Relaxed structures from a DFT study of these cases:
- solid Sc(C7H9O2)3 (C7H9O2 has SMILES CC(=O)C1=C([O-])CCC1); molecular crystal, 4 formula units per primitive cell, hypothetical packing copied from the Al analogue
- gaseous Sc(C7H9O2)3 (C7H9O2 has SMILES CC(=O)C1=C([O-])CCC1); 4 formula units per primitive cell, hypothetical packing copied from the Al analogue

They can include metastable forms, forms that only their symmetry keeps from distorting, and reference structures, such as a clean host or a free molecule. Many lattices were held, and may come from another functional.

The crystal (Sc(C7H9O2)3), relaxed in rev-vdW-DF2 with the lattice free:
{"group": "P2_1/c", "cell": {"a": 8.275, "b": 15.624, "c": 15.306, "beta": 93.86}, "sites": [["C", "4e", 0.0264, 0.6551, 0.0485], ["C", "4e", 0.0561, 0.6353, 0.8224], ["C", "4e", 0.1084, 0.1525, 0.6676], ["C", "4e", 0.1108, 0.5446, 0.8108], ["C", "4e", 0.1237, 0.1006, 0.9241], ["C", "4e", 0.1326, 0.6512, 0.1319], ["C", "4e", 0.1642, 0.0068, 0.9317], ["C", "4e", 0.1643, 0.2327, 0.6405], ["C", "4e", 0.2431, 0.087, 0.6668], ["C", "4e", 0.2519, 0.5249, 0.5066], ["C", "4e", 0.2921, 0.612, 0.5182], ["C", "4e", 0.3001, 0.6394, 0.1279], ["C", "4e", 0.3116, 0.0262, 0.0865], ["C", "4e", 0.3393, 0.2267, 0.6191], ["C", "4e", 0.3754, 0.6264, 0.608], ["C", "4e", 0.3889, 0.6256, 0.0458], ["C", "4e", 0.397, 0.1429, 0.6634], ["C", "4e", 0.4108, 0.6434, 0.2016], ["C", "4e", 0.4177, 0.1353, 0.3266], ["C", "4e", 0.4288, 0.5361, 0.6377], ["C", "4e", 0.443, 0.0935, 0.4175], ["H", "4e", 0.016, 0.1101, 0.879], ["H", "4e", 0.0256, 0.5927, 0.0142], ["H", "4e", 0.0437, 0.5138, 0.7545], ["H", "4e", 0.0742, 0.7025, 0.0036], ["H", "4e", 0.0855, 0.5059, 0.8688], ["H", "4e", 0.098, 0.1719, 0.4372], ["H", "4e", 0.1057, 0.1297, 0.9882], ["H", "4e", 0.2101, 0.0455, 0.1255], ["H", "4e", 0.2255, 0.1345, 0.8957], ["H", "4e", 0.2277, 0.0454, 0.6079], ["H", "4e", 0.2414, 0.5433, 0.8024], ["H", "4e", 0.2483, 0.0435, 0.7237], ["H", "4e", 0.2868, 0.6549, 0.6509], ["H", "4e", 0.3282, 0.5788, 0.0006], ["H", "4e", 0.3376, 0.1001, 0.2788], ["H", "4e", 0.3422, 0.2238, 0.5468], ["H", "4e", 0.3456, 0.1075, 0.4609], ["H", "4e", 0.3656, 0.2005, 0.3307], ["H", "4e", 0.3741, 0.0857, 0.0698], ["H", "4e", 0.398, 0.6858, 0.0084], ["H", "4e", 0.4105, 0.2169, 0.1408], ["H", "4e", 0.4297, 0.5271, 0.7089], ["H", "4e", 0.4454, 0.1576, 0.7306], ["H", "4e", 0.4472, 0.0239, 0.8811], ["H", "4e", 0.4474, 0.0233, 0.4094], ["H", "4e", 0.4748, 0.6732, 0.6053], ["H", "4e", 0.4952, 0.1118, 0.6302], ["O", "4e", 0.0642, 0.6597, 0.2046], ["O", "4e", 0.0819, 0.1982, 0.1288], ["O", "4e", 0.1193, 0.5415, 0.3658], ["O", "4e", 0.1657, 0.6943, 0.8261], ["O", "4e", 0.2628, 0.6739, 0.4643], ["O", "4e", 0.3792, 0.6548, 0.2817], ["Sc", "4e", 0.1535, 0.6717, 0.336]]}

A free molecule (21 C, 27 H, 6 O and 1 Sc atoms), relaxed in rev-vdW-DF2:
55
pbc="F F F"
H -3.732 -2.262 -0.703
H -4.936 -1.231 0.149
H -4.056 -2.476 1.047
H 3.805 2.666 0.569
H 3.429 4.111 -0.435
H 4.305 2.75 -1.151
H 1.26 -4.116 -2.366
H 2.915 -3.538 -2.123
H 1.792 -2.61 -3.178
H -3.026 2.936 2.628
H -1.78 2.314 3.728
H -0.871 3.745 -3.415
H -0.646 2.265 -4.366
H 0.8 -2.851 3.405
H 2.51 -2.598 3.008
H -4.548 -0.747 2.936
H -5.066 0.704 2.061
H 3.124 3.736 -3.238
H 1.892 4.838 -2.6
H 1.758 -5.089 -0.023
H 3.221 -4.249 0.518
H -4.473 1.707 4.196
H -3.206 0.495 4.478
H 1 4.482 -4.835
H 1.656 2.833 -4.896
H 2.386 -5.035 2.664
H 0.701 -4.912 2.116
O -1.825 -0.767 -0.204
O 1.728 1.472 -0.05
O 0.906 -1.236 -1.322
O -0.991 1.414 1.309
O -0.42 1.416 -1.814
O 0.718 -1 1.447
C -2.865 -0.754 0.55
C 2.209 2.372 -0.832
C 1.405 -2.396 -1.08
C -2.087 1.156 1.914
C 0.31 2.276 -2.414
C 1.201 -2.179 1.375
C -3.011 0.131 1.631
C 1.572 2.765 -2.02
C 1.528 -2.916 0.218
C -3.961 -1.738 0.233
C 3.512 3.012 -0.43
C 1.874 -3.206 -2.261
C -2.597 2.01 3.057
C -0.135 2.965 -3.688
C 1.551 -2.983 2.612
C -4.199 0.23 2.563
C 2.051 3.816 -2.998
C 2.116 -4.255 0.603
C -3.675 1.129 3.709
C 1.164 3.571 -4.243
C 1.686 -4.419 2.081
Sc 0.022 0.246 -0.119

A free molecule (21 C, 27 H, 6 O and 1 Sc atoms), relaxed in rev-vdW-DF2:
55
pbc="F F F"
H -1.663 -2.876 3.687
H 0.114 -2.69 3.547
H -0.721 -4.132 2.871
H 1.801 2.699 -4.064
H 0.025 2.613 -3.828
H 0.861 1.512 -4.979
H 3.384 2.24 2.036
H 2.48 2.519 3.558
H 2.546 3.803 2.342
H -2.835 -3.505 -1.889
H -3.882 -2.081 -1.743
H 3.074 -2.748 -2.826
H 4.11 -2.114 -1.533
H -3.268 2.514 2.145
H -2.582 3.87 1.231
H -3.43 -3.825 2.052
H -2.516 -4.799 0.889
H 3.583 0.877 -4.435
H 2.7 -0.563 -4.966
H 0.267 3.777 4.034
H -0.005 4.814 2.624
H -4.55 -4.444 -0.394
H -4.817 -2.858 0.361
H 4.761 -1.609 -4.21
H 5.002 -0.365 -2.964
H -2.267 4.742 3.513
H -2.025 3.101 4.149
O -0.143 -1.353 1.482
O 0.303 1.089 -1.9
O 1.405 1.176 1.003
O -1.465 -1.172 -0.959
O 1.672 -1.129 -0.929
O -1.35 1.352 0.647
C -0.961 -2.313 1.731
C 1.121 1.026 -2.891
C 1.252 2.149 1.829
C -2.152 -2.109 -0.427
C 2.35 -0.923 -1.991
C -1.199 2.271 1.521
C -1.984 -2.69 0.846
C 2.158 0.083 -2.961
C -0.004 2.692 2.14
C -0.789 -3.045 3.036
C 0.932 2.022 -4.005
C 2.494 2.71 2.472
C -3.282 -2.799 -1.164
C 3.5 -1.82 -2.4
C -2.358 3.117 2.01
C -2.985 -3.807 1.044
C 3.16 -0.078 -4.083
C -0.283 3.844 3.081
C -4.046 -3.53 -0.049
C 4.244 -0.992 -3.462
C -1.815 3.764 3.294
Sc 0.078 -0.006 -0.122
